Relaxed crystal structures

Ba2P7I (P21/m), relaxed in r2SCAN+rVV10:
{"group": "P2_1/m", "cell": {"a": 6.382, "b": 6.921, "c": 12.083, "beta": 96}, "sites": [["Ba", "2e", 0.0742, 0.25, 0.3609], ["Ba", "2e", 0.3021, 0.25, 0.9506], ["P", "2e", 0.4982, 0.25, 0.5521], ["P", "2e", 0.8345, 0.25, 0.5937], ["P", "2e", 0.8366, 0.25, 0.7748], ["P", "4f", 0.3677, 0.5053, 0.1995], ["P", "4f", 0.3649, 0.0807, 0.6856], ["I", "2e", 0.8437, 0.25, 0.0864]]}

BaZnI4 (I41/a), relaxed in r2SCAN+rVV10:
{"group": "I4_1/a", "origin": 2, "cell": {"a": 7.536, "c": 16.943}, "sites": [["Zn", "4a", 0, 0.25, 0.125], ["Ba", "4b", 0, 0.25, 0.625], ["I", "16f", 0.1543, -0.0009, 0.2074]]}

KBaI3 (Pnma), relaxed in r2SCAN+rVV10:
{"group": "Pnma", "cell": {"a": 13.327, "b": 4.994, "c": 13.092}, "sites": [["Ba", "4c", 0.9869, 0.25, 0.3086], ["K", "4c", 0.3081, 0.25, 0.5064], ["I", "4c", 0.0494, 0.25, 0.8708], ["I", "4c", 0.8862, 0.25, 0.559], ["I", "4c", 0.2266, 0.25, 0.2029]]}

CsBaI3 (Pnma), relaxed in r2SCAN+rVV10:
{"group": "Pnma", "cell": {"a": 13.574, "b": 5.273, "c": 13.306}, "sites": [["Ba", "4c", 0.9901, 0.25, 0.3101], ["Cs", "4c", 0.3025, 0.25, 0.5045], ["I", "4c", 0.0458, 0.25, 0.8565], ["I", "4c", 0.8969, 0.25, 0.5593], ["I", "4c", 0.2315, 0.25, 0.2133]]}

TlBaI3 (Pnma), relaxed in r2SCAN+rVV10:
{"group": "Pnma", "cell": {"a": 13.362, "b": 4.786, "c": 13.219}, "sites": [["Tl", "4c", 0.9855, 0.25, 0.3141], ["Ba", "4c", 0.3043, 0.25, 0.5067], ["I", "4c", 0.0501, 0.25, 0.8789], ["I", "4c", 0.8777, 0.25, 0.5573], ["I", "4c", 0.2194, 0.25, 0.2012]]}
